Relaxed structures: Ca2Zn6Si3

One point defect at a time was put into Ca2Zn6Si3: Zn-on-Ca antisite; Zn vacancy (4-fold site). The perfect cell has 33 atoms. Its lattice was held, and the atoms relaxed.

Ca2Zn6Si3 (P31m), relaxed in PBEsol:
{"group": "P31m", "cell": {"a": 7.403, "c": 4.069}, "sites": [["Ca", "2b", "1/3", "2/3", 0.0001], ["Si", "3c", 0, 0.6328, 0.4999], ["Zn", "3c", 0, 0.3011, 0.5001], ["Zn", "3c", 0, 0.8072, 0.9999]]}

A neutral Zn-on-Ca antisite in Ca2Zn6Si3 (P31m), 33-atom cell, relaxed in PBEsol (doubtful: the cell's symmetry or starting geometry may have kept it from a lower structure):
{"group": "R3", "cell": {"a": 12.823, "c": 12.207}, "sites": [["Ca", "3a", 0, 0, 0.0011], ["Ca", "3a", 0, 0, 0.6654], ["Ca", "9b", 0.0006, 0.6659, 0.6668], ["Si", "9b", 0.2084, 0.1212, 0.4993], ["Si", "9b", 0.209, 0.1213, 0.1664], ["Si", "9b", 0.2104, 0.1217, 0.8341], ["Zn", "3a", 0, 0, 0.3308], ["Zn", "9b", 0.0991, 0.5335, 0.4974], ["Zn", "9b", 0.0993, 0.5342, 0.8361], ["Zn", "9b", 0.1005, 0.2328, 0.5007], ["Zn", "9b", 0.1259, 0.3987, 0.6674], ["Zn", "9b", 0.1293, 0.3978, 0.3331], ["Zn", "9b", 0.1328, 0.4081, 0.9996]]}

A neutral Zn vacancy (4-fold site) in Ca2Zn6Si3 (P31m), 33-atom cell, relaxed in PBEsol:
32
Lattice="-3.7016 -6.4114 4.0692 7.4033 0 4.0692 -3.7016 6.4114 4.0692" pbc="T T T"
Zn -1.138 1.972 2.024
Zn -1.126 -1.941 2.055
Zn 2.244 0.005 2.055
Zn -2.908 -5.339 4.074
Ca 0.034 -4.253 4.067
Ca 3.666 -2.156 4.067
Ca -3.716 -2.146 4.092
Zn 0.727 -1.26 4.066
Zn 6.078 -0.152 4.074
Zn -1.426 -0.005 4.068
Zn 0.718 1.232 4.068
Ca 3.716 2.145 4.092
Si -2.407 4.169 5.995
Zn 2.61 -4.52 6.131
Si -2.353 -4.07 6.091
Si 1.365 -2.364 6.11
Zn -1.114 -1.924 6.109
Zn -5.161 -0.002 6.073
Si -2.709 0.038 6.093
Zn 2.223 0.003 6.109
Si 4.701 0.003 6.091
Zn -1.161 2.011 6.08
Si 1.322 2.364 6.093
Zn 2.582 4.469 6.073
Ca -3.771 -2.093 8.123
Zn 0.728 -1.261 8.146
Zn -1.429 -0.018 8.135
Zn 0.73 1.228 8.135
Ca 3.698 2.219 8.123
Si -2.696 -0.01 10.199
Si 1.357 2.33 10.199
Si 1.305 -2.261 10.273
